Relaxed point defects in TeSe2SMg4 (Pmm2)

Each is one defect in a periodic cell, named by the atoms that it adds and removes. Nearby atoms may have rearranged, and its site needn't be the most stable one. Unless it was free, the lattice is the bulk crystal's, which may come from another functional.

One S vacancy (Mg48S11Se24Te12, charge +2), relaxed in r2SCAN+rVV10:
95
Lattice="-8.4634 0 5.8718 8.4634 0 5.8718 0 25.7873 0" pbc="T T T"
Te -0.009 -0.002 0.014
Se -0.003 21.013 0.065
Mg 2.115 4.676 1.498
Mg 2.118 16.93 1.527
Mg -2.112 21 1.504
Mg 2.117 21.017 1.483
Mg 2.117 25.741 1.712
Mg -2.108 25.769 1.761
S -2.215 10.992 2.796
Se -2.076 6.832 2.885
Se 2.116 6.867 2.925
S 2.118 14.788 2.88
S -2.078 14.864 2.877
Te 2.116 2.414 2.981
Te -2.108 2.472 2.98
Se -2.117 18.895 2.979
Se 2.117 18.949 3.012
Te -2.107 23.307 2.986
Te 2.116 23.311 2.985
Mg -4.319 11.006 4.168
Mg -4.182 14.897 4.168
Mg -0.004 14.878 4.237
Mg 4.241 14.879 4.237
Mg -4.168 6.753 4.309
Mg -0.013 6.737 4.362
Mg 4.246 6.736 4.361
Mg -4.243 18.98 4.412
Mg -0.013 19.004 4.437
Mg 4.247 19.004 4.437
Mg -0.61 10.97 4.582
Mg 4.846 10.97 4.582
Mg 0.007 2.449 4.699
Mg 4.225 2.45 4.698
Mg -4.241 2.476 4.674
Mg -4.221 23.27 4.7
Mg 0.002 23.281 4.702
Mg 4.23 23.281 4.702
Se -4.162 8.965 5.744
S -4.198 12.92 5.721
Se -0.006 8.896 5.815
Se 4.24 8.895 5.814
S -0.032 12.934 5.807
S 4.268 12.935 5.806
Te -4.222 -0.002 5.885
Se 0.017 4.74 5.904
Se 4.216 4.74 5.905
Se -8.435 4.773 5.89
Se -4.26 4.773 5.892
Se -8.42 16.813 5.863
Se -4.272 16.812 5.864
Se 0.005 16.838 5.86
Se 4.231 16.838 5.861
Se -4.227 21.012 5.937
Te -0.001 25.771 5.922
Te 4.234 25.772 5.921
Se -0.004 21.038 5.951
Se 4.238 21.038 5.951
Mg -6.345 13.574 6.676
Mg -6.346 8.33 6.793
Mg 2.118 12.936 7.161
Mg -2.143 13.015 7.194
Mg 6.38 13.014 7.194
Mg -2.125 4.711 7.291
Mg 6.358 4.711 7.291
Mg -2.111 8.902 7.336
Mg 6.346 8.903 7.334
Mg 2.117 8.957 7.299
Mg 2.118 16.849 7.336
Mg -2.13 16.881 7.304
Mg 6.366 16.881 7.305
Mg 2.116 4.767 7.36
Mg -2.118 21 7.376
Mg 2.117 21.001 7.367
Mg -2.124 25.769 7.633
Mg 2.117 25.753 7.636
S -2.013 10.992 8.666
S 2.118 10.986 8.663
S -2.149 14.865 8.749
Te 2.116 2.468 8.831
Se -2.154 6.831 8.758
Se 2.117 6.91 8.821
S 2.118 14.804 8.76
Se 2.117 18.895 8.836
Te -2.125 2.472 8.851
Se -2.113 18.895 8.85
Te -2.124 23.308 8.858
Te 2.116 23.298 8.875
Mg 0.091 11.005 10.039
Mg -0.044 14.898 10.04
Mg -0.062 6.755 10.181
Mg 0.013 18.981 10.284
Mg 0.009 2.476 10.545
Mg -0.01 23.27 10.572
Se -0.066 8.966 11.617
S -0.029 12.92 11.592

One S vacancy (Mg48S11Se24Te12, charge -2), loosely relaxed in r2SCAN+rVV10:
95
Lattice="-8.4634 0 5.8718 8.4634 0 5.8718 0 25.7873 0" pbc="T T T"
Se -0.024 8.918 0.023
S 0.139 12.849 0.12
Mg -2.115 0.025 1.661
Mg 2.112 0.023 1.677
Mg 2.469 12.606 1.784
Mg 1.827 9.389 1.901
Te -2.124 2.501 2.89
Te 2.115 2.507 2.874
S -2.085 14.818 2.929
Se -2.116 18.881 2.902
Se 2.116 18.875 2.9
Te -2.119 23.31 2.872
Te 2.118 23.303 2.871
Se 2.083 6.931 2.955
Se -2.194 6.951 2.959
S -2.233 10.954 2.952
S 2.096 14.824 2.964
Mg 4.237 11.25 4.013
Mg 0.048 10.811 4.063
Mg 4.24 14.603 4.216
Mg -4.212 14.735 4.249
Mg 0.012 14.729 4.291
Mg 4.186 6.926 4.394
Mg -0.033 6.953 4.371
Mg -4.26 10.975 4.359
Mg -4.225 18.889 4.374
Mg 0.003 18.87 4.36
Mg 4.225 18.872 4.372
Mg -4.282 7.002 4.486
Mg -4.246 2.562 4.616
Mg 0.004 2.559 4.61
Mg 4.223 2.565 4.613
Mg -4.233 23.274 4.611
Mg 0.002 23.261 4.605
Mg 4.23 23.267 4.608
Se 4.172 9.084 5.742
Te -4.236 0.013 5.801
Te 0.001 0.005 5.782
Te 4.225 0.01 5.795
Se -0.015 4.79 5.849
S 0.064 12.787 5.776
S -4.149 12.916 5.847
Se 4.241 16.768 5.808
Se -4.231 21.016 5.835
Se 0.002 21.002 5.834
Se 4.233 21.007 5.833
Se -4.25 4.793 5.854
Se 4.222 4.789 5.871
Se 8.445 4.787 5.881
Se -0.061 8.938 5.94
Se -4.224 16.813 5.855
Se -0.001 16.811 5.866
S 4.295 12.899 5.965
Se -4.393 9.019 6.064
Mg -2.056 12.816 7.218
Mg 2.143 12.839 7.217
Mg -6.354 4.917 7.312
Mg -2.133 4.854 7.29
Mg 2.103 4.875 7.297
Mg 6.323 4.904 7.33
Mg 2.109 9.041 7.311
Mg 6.281 9.065 7.284
Mg 6.421 12.844 7.265
Mg -6.36 16.706 7.322
Mg 2.135 16.723 7.311
Mg 6.348 16.734 7.304
Mg -6.344 20.936 7.286
Mg -2.116 20.942 7.281
Mg 2.121 20.942 7.281
Mg 6.346 20.944 7.282
Mg -2.169 9.029 7.397
Mg -2.106 16.716 7.353
Mg -2.108 0.013 7.531
Mg 2.105 0.018 7.534
Te -2.114 23.304 8.748
Te 2.115 23.305 8.745
Te -2.118 2.483 8.762
Te 2.1 2.495 8.758
Se -2.148 6.863 8.827
Se 2.122 6.912 8.808
S -1.926 10.973 8.834
S 2.139 10.964 8.828
S -2.047 14.767 8.805
S 2.12 14.788 8.792
Se -2.121 18.886 8.78
Se 2.128 18.877 8.772
Mg -0.011 6.91 10.243
Mg 0.046 14.674 10.216
Mg 0.004 18.884 10.222
Mg 0.087 10.974 10.25
Mg -0.007 2.561 10.507
Mg 0.002 23.267 10.487
Te 0.005 0.007 11.67
Se 0.003 16.815 11.703
Se 0.003 21.005 11.707

One S vacancy (Mg48S11Se24Te12, charge +1, atomic moments summing to 0.2 μB), relaxed in r2SCAN+rVV10:
95
Lattice="-8.4634 0 5.8718 8.4634 0 5.8718 0 25.7873 0" pbc="T T T"
Se -0.001 21.026 0.044
Mg 2.117 4.682 1.471
Mg 2.118 16.921 1.506
Mg -2.112 20.992 1.482
Mg 2.117 21.014 1.468
Mg -2.106 25.771 1.74
Mg 2.116 25.75 1.703
S -2.229 10.99 2.821
Se 2.116 6.81 2.938
Se -2.082 6.86 2.881
S -2.08 14.839 2.86
S 2.118 14.831 2.883
Te 2.117 2.406 2.97
Te -2.105 2.464 2.955
Se -2.117 18.904 2.959
Se 2.117 18.959 2.993
Te -2.107 23.306 2.968
Te 2.117 23.314 2.969
Mg -4.286 11.009 4.222
Mg -4.185 14.883 4.172
Mg -0.004 14.857 4.235
Mg 4.239 14.857 4.236
Mg -4.178 6.773 4.32
Mg -0.016 6.754 4.366
Mg 4.248 6.754 4.367
Mg -4.239 18.974 4.4
Mg -0.013 18.992 4.421
Mg 4.247 18.992 4.421
Mg -4.233 2.482 4.654
Mg 0 2.455 4.684
Mg 4.234 2.455 4.683
Mg -4.224 23.274 4.679
Mg 0.003 23.282 4.685
Mg 4.23 23.282 4.685
Mg -0.838 10.975 4.799
Mg 5.076 10.976 4.804
S -4.217 12.956 5.739
Se -4.182 8.936 5.765
Se 0.032 8.857 5.835
Se 4.199 8.856 5.835
S 0.008 12.981 5.833
S 4.224 12.983 5.834
Se 0 16.853 5.848
Se 4.235 16.853 5.849
Se -8.447 4.749 5.88
Se -4.247 4.75 5.88
Se 0.006 4.721 5.894
Se 4.227 4.72 5.894
Se -8.432 16.837 5.854
Se -4.26 16.836 5.854
Se -4.229 21.026 5.916
Se -0.002 21.044 5.928
Se 4.236 21.044 5.928
Te -4.226 25.781 5.869
Te 0.001 25.764 5.906
Te 4.232 25.765 5.905
Te 8.459 25.781 5.869
Mg -6.344 13.571 6.704
Mg -6.345 8.285 6.809
Mg -2.131 12.947 7.174
Mg 2.117 12.922 7.191
Mg 6.367 12.943 7.17
Mg -2.123 4.748 7.3
Mg 2.117 4.791 7.333
Mg 6.356 4.75 7.3
Mg -2.098 8.959 7.308
Mg 2.117 8.976 7.333
Mg 6.332 8.964 7.305
Mg -2.125 16.849 7.307
Mg 2.118 16.828 7.32
Mg 6.361 16.849 7.307
Mg -2.117 20.992 7.353
Mg 2.117 20.99 7.35
Mg -2.125 25.77 7.611
Mg 2.116 25.767 7.627
S -2.001 10.99 8.69
S 2.116 10.987 8.732
S -2.148 14.842 8.734
Te -2.125 2.462 8.825
Te 2.116 2.471 8.814
Se -2.148 6.857 8.755
Se 2.117 6.889 8.821
S 2.118 14.826 8.768
Se -2.112 18.904 8.831
Se 2.117 18.9 8.821
Te -2.123 23.306 8.84
Te 2.116 23.297 8.848
Mg -0.041 14.884 10.045
Mg 0.054 11.01 10.095
Mg -0.05 6.773 10.193
Mg 0.01 18.975 10.272
Mg 0.002 2.481 10.525
Mg -0.007 23.274 10.551
Se -0.044 8.935 11.637
S -0.007 12.957 11.611

One Se vacancy (Mg48S12Se23Te12, charge +2), loosely relaxed in r2SCAN+rVV10:
95
Lattice="-8.4634 0 5.8718 8.4634 0 5.8718 0 25.7873 0" pbc="T T T"
S 0 12.934 0.001
Se 0 16.827 0.032
Se 0 20.97 0.038
Te -0.001 25.551 0.067
Mg -2.113 16.796 1.503
Mg 2.113 16.796 1.503
Mg -2.104 20.913 1.477
Mg 2.104 20.914 1.478
Mg -2.189 25.653 1.692
Mg 2.188 25.655 1.688
Te -2.061 2.424 2.816
Te 2.058 2.42 2.819
Se -2.12 6.934 2.877
Se 2.117 6.935 2.877
S -2.114 11.004 2.919
S 2.112 11.004 2.919
S -2.118 14.813 2.956
S 2.118 14.813 2.956
Se -2.115 18.881 2.992
Se 2.115 18.882 2.993
Te -2.113 23.262 2.97
Te 2.112 23.266 2.967
Mg -4.237 11.088 4.243
Mg 4.236 11.088 4.243
Mg -0.001 6.879 4.345
Mg -0.001 11.044 4.27
Mg -4.235 14.84 4.296
Mg 0 14.828 4.296
Mg 4.235 14.84 4.296
Mg -4.215 6.965 4.398
Mg 4.212 6.963 4.397
Mg -4.239 18.916 4.419
Mg 0 18.921 4.432
Mg 4.239 18.916 4.419
Mg -4.155 2.435 4.623
Mg 4.155 2.436 4.624
Mg -0.003 2.465 4.628
Mg -4.251 23.173 4.633
Mg 4.249 23.174 4.633
Mg 0.001 23.25 4.692
Se -4.13 4.765 5.757
Se -0.003 4.754 5.766
Se 4.127 4.765 5.76
Se 0 8.943 5.834
Se -4.241 9.024 5.827
Se 4.24 9.022 5.825
Te -4.233 25.758 5.777
Te 4.232 25.758 5.78
Te -0.001 0.032 5.88
S -4.235 12.915 5.862
S 0 12.897 5.858
S 4.234 12.915 5.862
Se -4.239 16.832 5.904
Se 0 16.825 5.904
Se 4.239 16.832 5.904
Se -4.252 20.998 5.921
Se 0 21.02 5.914
Se 4.251 20.998 5.921
Mg -2.032 4.833 7.247
Mg 2.026 4.833 7.247
Mg -2.113 12.947 7.213
Mg 2.113 12.946 7.213
Mg -6.346 12.955 7.225
Mg 6.345 12.955 7.225
Mg -6.323 9.096 7.306
Mg -2.136 9.085 7.276
Mg 2.135 9.085 7.276
Mg 6.321 9.095 7.306
Mg -2.121 20.932 7.324
Mg 2.122 20.932 7.325
Mg -2.119 16.795 7.364
Mg 2.119 16.795 7.364
Mg -2.169 25.757 7.542
Mg 2.166 25.759 7.544
Mg -5.757 4.793 7.637
Mg 5.752 4.793 7.64
Se -2.167 6.898 8.744
Se 2.165 6.898 8.744
Te -2.168 2.53 8.784
Te 2.165 2.531 8.787
S -2.102 10.991 8.783
S 2.102 10.99 8.783
S -2.116 14.809 8.818
S 2.116 14.808 8.818
Se -2.116 18.893 8.84
Se 2.116 18.893 8.84
Te -2.123 23.317 8.767
Te 2.122 23.318 8.767
Mg -0.001 7.387 9.88
Mg -0.003 1.799 10.147
Mg 0 11.119 10.139
Mg 0 14.844 10.16
Mg 0 18.899 10.279
Mg 0 23.113 10.458
Se -0.001 9.016 11.733

One Se vacancy (Mg48S12Se23Te12, charge -2), relaxed in r2SCAN+rVV10:
95
Lattice="-8.4634 0 5.8718 8.4634 0 5.8718 0 25.7873 0" pbc="T T T"
Se -0.004 21.007 0.02
Mg -2.06 8.894 1.453
Mg 2.108 21.033 1.469
Mg -2.144 0.119 1.686
Mg 2.005 0.089 1.679
Te 2.003 2.655 2.721
Se -2.005 6.7 2.782
S -2.103 10.931 2.899
S 2.142 10.943 2.888
S -2.117 14.781 2.877
S 2.119 14.793 2.882
Se -2.128 18.902 2.91
Se 2.115 18.905 2.929
Te -2.137 23.366 2.931
Te 2.101 23.359 2.941
Se 2.177 6.86 2.963
Te -2.233 2.489 3.057
Mg 0.018 10.907 4.248
Mg -4.236 14.76 4.242
Mg 0.002 14.765 4.242
Mg 4.237 14.775 4.244
Mg -4.125 6.75 4.297
Mg 0.043 6.775 4.35
Mg -4.212 10.897 4.269
Mg 4.253 10.921 4.255
Mg 4.284 6.745 4.415
Mg -4.245 18.955 4.376
Mg -0.015 18.969 4.382
Mg 4.238 18.987 4.39
Mg 4.159 2.608 4.462
Mg -0.014 2.556 4.593
Mg -4.28 23.301 4.634
Mg -0.009 23.352 4.664
Mg 4.196 23.426 4.705
Mg -4.274 2.58 4.827
Se -4.141 8.884 5.848
Se 0.002 8.907 5.845
Se 4.273 8.929 5.848
S -4.231 12.86 5.808
S 0.011 12.861 5.804
S 4.241 12.875 5.809
Se -4.24 16.816 5.819
Se -0.006 16.823 5.817
Se 4.236 16.835 5.82
Te 0.039 0.048 5.869
Te 4.128 0.147 5.894
Se 4.247 4.696 5.929
Se 0.049 4.752 5.918
Se -8.423 8.994 5.858
Se -4.253 21.026 5.872
Se -0.027 21.05 5.869
Se 4.23 21.08 5.866
Te -4.288 25.747 5.882
Se -4.211 4.851 5.978
Mg -6.704 5.087 6.88
Mg 6.672 4.518 6.989
Mg -6.346 12.841 7.189
Mg -2.11 12.828 7.176
Mg 6.358 12.823 7.185
Mg 2.126 12.852 7.184
Mg -6.305 8.891 7.308
Mg 2.141 8.935 7.303
Mg -6.35 16.792 7.319
Mg -2.122 16.786 7.307
Mg 2.115 16.794 7.302
Mg 6.348 16.784 7.314
Mg -2.14 21.031 7.326
Mg 2.105 21.039 7.296
Mg 6.338 21.038 7.33
Mg -2.076 4.821 7.357
Mg 2.159 4.784 7.391
Mg -2.063 8.855 7.414
Mg -2.124 0.034 7.532
Mg 2.06 0.219 7.738
Te -2.106 2.46 8.744
S -2.114 14.786 8.741
S 2.116 14.802 8.744
Se 2.172 6.909 8.808
S -2.1 10.947 8.762
S 2.138 10.962 8.76
Se -2.12 18.899 8.78
Se 2.109 18.914 8.767
Te -2.148 23.335 8.827
Te 2.084 23.363 8.76
Se -1.936 6.814 8.99
Te 1.929 2.618 9.13
Mg 0.015 10.944 10.124
Mg 0.001 14.78 10.114
Mg -0.003 18.956 10.248
Mg -0.001 23.284 10.541
Mg 0.25 6.585 10.611
Mg -0.323 2.799 10.947
S 0.007 12.893 11.684
Se 0.001 16.826 11.697
Te -0.075 25.759 11.678

One Se vacancy (Mg48S12Se23Te12, charge -1, atomic moments summing to 0.3 μB), relaxed in r2SCAN+rVV10:
95
Lattice="-8.4634 0 5.8718 8.4634 0 5.8718 0 25.7873 0" pbc="T T T"
Se -0.011 21.034 0.013
Mg -2.064 8.909 1.445
Mg 2.104 21.022 1.463
Mg -2.162 0.081 1.681
Mg 2.02 0.072 1.671
Te 2.008 2.63 2.731
Se -2.009 6.727 2.798
Se 2.158 6.843 2.921
S -2.093 10.928 2.893
S 2.148 10.945 2.894
S -2.114 14.783 2.883
S 2.119 14.792 2.885
Se -2.128 18.906 2.914
Se 2.109 18.909 2.928
Te -2.14 23.363 2.923
Te 2.094 23.362 2.93
Te -2.203 2.499 2.973
Mg -4.231 14.768 4.247
Mg 0.002 14.772 4.249
Mg 4.236 14.778 4.249
Mg -4.122 6.755 4.312
Mg -4.199 10.909 4.271
Mg 0.024 10.918 4.252
Mg 4.255 10.928 4.264
Mg 0.045 6.781 4.356
Mg 4.268 6.752 4.387
Mg -4.245 18.957 4.378
Mg -0.014 18.97 4.385
Mg 4.228 18.982 4.39
Mg 4.131 2.587 4.487
Mg -0.02 2.544 4.584
Mg -4.263 23.312 4.64
Mg -4.26 2.567 4.746
Mg -0.019 23.347 4.655
Mg 4.188 23.403 4.692
Se -4.137 8.88 5.849
Se 0.019 8.903 5.847
Se 4.26 8.91 5.846
S -4.222 12.86 5.813
S 0.013 12.86 5.811
S 4.245 12.872 5.816
Se -4.239 16.822 5.826
Se -0.007 16.828 5.825
Se 4.231 16.835 5.826
Te 0.01 0.053 5.872
Te 4.119 0.129 5.888
Se 0.041 4.741 5.912
Se 4.254 4.705 5.915
Se -8.414 8.944 5.855
Se -4.252 21.04 5.873
Se -0.026 21.062 5.873
Se 4.217 21.082 5.869
Te -4.265 25.784 5.88
Se -4.217 4.811 5.956
Mg -6.667 5.008 6.929
Mg 6.648 4.623 7.018
Mg -6.338 12.849 7.193
Mg -2.105 12.836 7.189
Mg 6.361 12.838 7.192
Mg 2.129 12.852 7.192
Mg -6.293 8.924 7.315
Mg 2.141 8.933 7.328
Mg -6.351 16.793 7.323
Mg -2.122 16.785 7.317
Mg 2.112 16.794 7.313
Mg 6.346 16.785 7.318
Mg -2.141 21.021 7.329
Mg 2.099 21.033 7.311
Mg 6.33 21.026 7.325
Mg -2.084 4.813 7.358
Mg 2.159 4.786 7.378
Mg -2.052 8.875 7.403
Mg -2.126 0.043 7.574
Mg 2.048 0.18 7.716
Te -2.101 2.48 8.817
Se 2.161 6.881 8.836
S -2.092 10.94 8.774
S 2.148 10.952 8.769
S -2.114 14.784 8.751
S 2.117 14.796 8.752
Se -2.125 18.904 8.789
Se 2.106 18.916 8.778
Te -2.158 23.341 8.825
Te 2.087 23.37 8.782
Se -1.956 6.814 8.966
Te 1.944 2.599 9.078
Mg 0.028 10.929 10.129
Mg 0.002 14.776 10.119
Mg -0.006 18.96 10.251
Mg -0.019 23.306 10.529
Mg 0.191 6.583 10.558
Mg -0.234 2.826 10.899
Te -0.076 0.023 11.679
S 0.012 12.873 11.686
Se -0.001 16.826 11.7

One Te vacancy (Mg48S12Se24Te11, charge +2), loosely relaxed in r2SCAN+rVV10:
95
Lattice="-8.4634 0 5.8718 8.4634 0 5.8718 0 25.7873 0" pbc="T T T"
Se 0 4.914 0.046
Se 0.001 9.018 0.029
S 0 12.893 0.007
Se 0 16.769 0.029
Se -0.001 20.873 0.047
Mg -2.115 9.047 1.494
Mg 2.116 9.047 1.493
Mg -2.116 16.74 1.494
Mg 2.115 16.74 1.494
Mg -2.627 -0.002 2.085
Mg 2.634 -0.001 2.094
Te -2.069 2.504 2.832
Te 2.065 2.511 2.832
Te -2.069 23.284 2.832
Te 2.064 23.276 2.832
Se -2.113 6.911 2.957
Se 2.114 6.911 2.957
S -2.118 10.991 2.961
S 2.119 10.991 2.961
S -2.118 14.795 2.961
S 2.118 14.795 2.961
Se -2.115 18.877 2.957
Se 2.113 18.877 2.957
Mg -4.237 11.009 4.297
Mg 0.001 11.005 4.301
Mg 4.238 11.01 4.297
Mg -4.237 14.778 4.297
Mg 0 14.782 4.302
Mg 4.238 14.778 4.297
Mg -4.231 6.926 4.386
Mg 0.001 6.885 4.408
Mg 4.232 6.926 4.386
Mg -4.232 18.862 4.387
Mg -0.001 18.902 4.408
Mg 4.231 18.862 4.386
Mg -4.179 2.589 4.613
Mg -0.002 2.566 4.622
Mg 4.179 2.591 4.612
Mg -4.178 23.197 4.612
Mg -0.003 23.22 4.619
Mg 4.177 23.196 4.613
Te -4.296 0 5.739
Te 0 -0.002 5.693
Te 4.296 0 5.74
Se -4.217 4.787 5.846
Se 4.219 4.787 5.846
Se -4.218 21 5.847
Se 4.217 21 5.848
Se 0.001 4.753 5.892
Se -4.24 8.969 5.89
Se 0.001 8.956 5.884
Se 4.24 8.969 5.89
S -4.241 12.893 5.879
S 0 12.894 5.881
S 4.241 12.893 5.879
Se -4.241 16.818 5.89
Se -0.001 16.832 5.884
Se 4.24 16.818 5.89
Se 0 21.035 5.892
Mg -6.351 12.893 7.243
Mg -2.121 12.894 7.231
Mg 2.121 12.894 7.231
Mg 6.352 12.893 7.243
Mg -6.302 4.925 7.285
Mg -2.128 4.869 7.299
Mg 2.129 4.869 7.299
Mg 6.303 4.923 7.287
Mg -2.116 9.031 7.347
Mg 2.118 9.031 7.347
Mg -2.118 16.756 7.347
Mg 2.117 16.756 7.347
Mg -6.302 20.862 7.285
Mg -2.128 20.919 7.3
Mg 2.127 20.92 7.301
Mg 6.301 20.865 7.287
Mg -2.076 -0.001 7.418
Mg 2.075 -0.002 7.418
Te -2.164 2.423 8.746
Te 2.165 2.422 8.746
Te -2.164 23.364 8.749
Te 2.161 23.365 8.75
Se -2.112 6.891 8.818
Se 2.113 6.891 8.818
S -2.116 10.984 8.814
S 2.117 10.984 8.814
S -2.116 14.803 8.814
S 2.116 14.803 8.815
Se -2.113 18.897 8.818
Se 2.112 18.897 8.818
Mg 0 3.074 10.164
Mg 0.001 11.026 10.156
Mg 0 14.761 10.156
Mg -0.002 22.714 10.167
Mg 0.001 7.002 10.261
Mg 0 18.785 10.262

One Te vacancy (Mg48S12Se24Te11, charge -2), relaxed in r2SCAN+rVV10:
95
Lattice="-8.4634 0 5.8718 8.4634 0 5.8718 0 25.7873 0" pbc="T T T"
Se 0.004 4.809 0.044
Se -0.004 20.978 0.045
Mg -2.111 4.697 1.464
Mg -2.112 8.934 1.472
Mg 2.113 8.935 1.473
Mg -2.113 16.852 1.473
Mg 2.111 16.853 1.473
Mg 2.111 21.091 1.464
Te -2.09 2.3 2.814
Te 2.102 2.31 2.83
Te -2.101 23.478 2.827
Te 2.092 23.486 2.818
Se -2.127 6.838 2.945
Se 2.129 6.838 2.945
S -2.117 10.964 2.901
S 2.118 10.964 2.901
S -2.118 14.823 2.901
S 2.117 14.823 2.901
Se -2.13 18.949 2.946
Se 2.127 18.95 2.945
Mg -4.236 10.957 4.265
Mg 0 10.955 4.268
Mg 4.236 10.958 4.265
Mg -4.237 14.829 4.265
Mg -0.001 14.832 4.269
Mg 4.236 14.83 4.266
Mg -4.238 6.749 4.413
Mg 0.001 6.749 4.397
Mg 4.24 6.749 4.414
Mg -4.242 19.036 4.414
Mg -0.001 19.038 4.397
Mg 4.237 19.04 4.415
Mg -4.175 2.42 4.567
Mg 0.001 2.424 4.562
Mg 4.188 2.419 4.578
Mg -4.182 23.367 4.581
Mg -0.002 23.363 4.562
Mg 4.183 23.368 4.565
Se -4.24 8.921 5.844
Se 0.001 8.915 5.843
Se 4.241 8.922 5.845
S -4.237 12.893 5.819
S 0 12.893 5.82
S 4.236 12.894 5.82
Se -4.241 16.864 5.845
Se -0.002 16.872 5.843
Se 4.239 16.866 5.845
Te -4.356 0.004 5.902
Te -0.001 0 5.924
Se -4.198 4.678 5.897
Se -0.001 4.67 5.873
Se 4.205 4.681 5.9
Se -4.205 21.104 5.899
Se 0.002 21.116 5.873
Se 4.198 21.111 5.899
Te 4.354 25.783 5.902
Mg -6.983 0.015 6.878
Mg 6.979 25.773 6.874
Mg -6.35 12.893 7.207
Mg -2.12 12.894 7.199
Mg 2.119 12.894 7.199
Mg 6.35 12.894 7.207
Mg -6.346 4.697 7.336
Mg -2.121 8.931 7.332
Mg 2.122 8.932 7.332
Mg -2.122 16.855 7.333
Mg 2.12 16.857 7.332
Mg 6.346 21.09 7.336
Mg -2.094 4.65 7.365
Mg 2.095 4.652 7.36
Mg -2.096 21.132 7.359
Mg 2.093 21.142 7.369
Mg -2.2 0 7.607
Mg 2.195 -0.001 7.61
Se -2.12 6.829 8.793
Se 2.121 6.83 8.792
S -2.116 10.961 8.76
S 2.116 10.962 8.76
S -2.117 14.825 8.76
S 2.116 14.826 8.76
Se -2.122 18.957 8.793
Se 2.118 18.959 8.792
Te -2.002 23.369 8.949
Te -1.994 2.413 8.962
Te 2.007 2.416 8.956
Te 1.998 23.376 8.971
Mg 0 10.968 10.133
Mg -0.001 14.819 10.133
Mg 0.001 6.805 10.258
Mg -0.001 18.983 10.259
Mg 0.009 2.263 11.029
Mg -0.015 23.525 11.03
Se 0.001 8.952 11.721
S 0 12.893 11.694
Se -0.001 16.835 11.722

One Te vacancy (Mg48S12Se24Te11, charge +1, atomic moments summing to 0.2 μB), relaxed in r2SCAN+rVV10:
95
Lattice="-8.4634 0 5.8718 8.4634 0 5.8718 0 25.7873 0" pbc="T T T"
Se 0 9.017 0.019
Se -0.001 16.77 0.019
Se 0 4.915 0.058
Se 0 20.872 0.058
Mg -2.117 9.031 1.485
Mg 2.118 9.031 1.485
Mg -2.118 16.756 1.485
Mg 2.117 16.756 1.485
Mg -3.218 0 2.516
Mg 3.216 0 2.52
Te -2.06 2.47 2.79
Te 2.059 2.472 2.79
Te -2.06 23.318 2.789
Te 2.058 23.315 2.79
Se -2.118 6.914 2.949
Se 2.119 6.913 2.948
S -2.118 10.991 2.946
S 2.118 10.991 2.946
S -2.118 14.796 2.946
S 2.118 14.796 2.946
Se -2.119 18.873 2.949
Se 2.118 18.874 2.948
Mg -4.237 11.004 4.286
Mg 0 10.997 4.29
Mg 4.238 11.004 4.286
Mg -4.238 14.783 4.286
Mg 0 14.791 4.29
Mg 4.238 14.783 4.285
Mg -4.235 6.907 4.384
Mg 0.001 6.86 4.394
Mg 4.236 6.908 4.384
Mg -4.236 18.88 4.384
Mg 0 18.927 4.395
Mg 4.235 18.879 4.384
Mg -0.001 2.522 4.574
Mg -4.142 2.608 4.596
Mg 4.142 2.61 4.596
Mg -4.142 23.18 4.596
Mg 4.142 23.177 4.596
Mg -0.002 23.265 4.575
Te -4.327 0 5.671
Te 4.33 0 5.661
Te 0 0 5.761
Se 0 4.735 5.857
Se -4.214 4.805 5.858
Se 4.215 4.806 5.858
Se -4.238 8.974 5.877
Se 0 8.952 5.868
Se 4.238 8.975 5.877
S -4.239 12.894 5.866
S 0 12.894 5.865
S 4.239 12.894 5.866
Se -4.238 16.812 5.877
Se 0 16.835 5.868
Se 4.238 16.812 5.877
Se -4.214 20.983 5.858
Se 4.214 20.981 5.858
Se 0 21.052 5.857
Mg -6.351 12.894 7.232
Mg -2.119 12.894 7.221
Mg 2.119 12.894 7.221
Mg 6.351 12.894 7.232
Mg -6.299 4.877 7.312
Mg -2.107 4.857 7.294
Mg 2.108 4.857 7.295
Mg 6.3 4.876 7.313
Mg -2.115 9.018 7.338
Mg 2.115 9.019 7.338
Mg -2.115 16.769 7.338
Mg 2.115 16.768 7.338
Mg -6.3 20.911 7.312
Mg -2.108 20.931 7.295
Mg 2.107 20.93 7.295
Mg 6.299 20.911 7.313
Mg -2.152 0 7.418
Mg 2.155 0 7.412
Te -2.163 2.463 8.747
Te 2.162 2.462 8.747
Te -2.163 23.324 8.747
Te 2.162 23.324 8.747
Se -2.108 6.899 8.811
Se 2.108 6.899 8.811
S -2.115 10.984 8.8
S 2.115 10.984 8.8
S -2.115 14.803 8.8
S 2.115 14.803 8.8
Se -2.108 18.888 8.811
Se 2.107 18.888 8.811
Mg 0 11.017 10.148
Mg 0 14.77 10.148
Mg 0 3.042 10.19
Mg 0 22.745 10.19
Mg 0 6.974 10.265
Mg -0.001 18.813 10.265
S 0 12.894 11.737
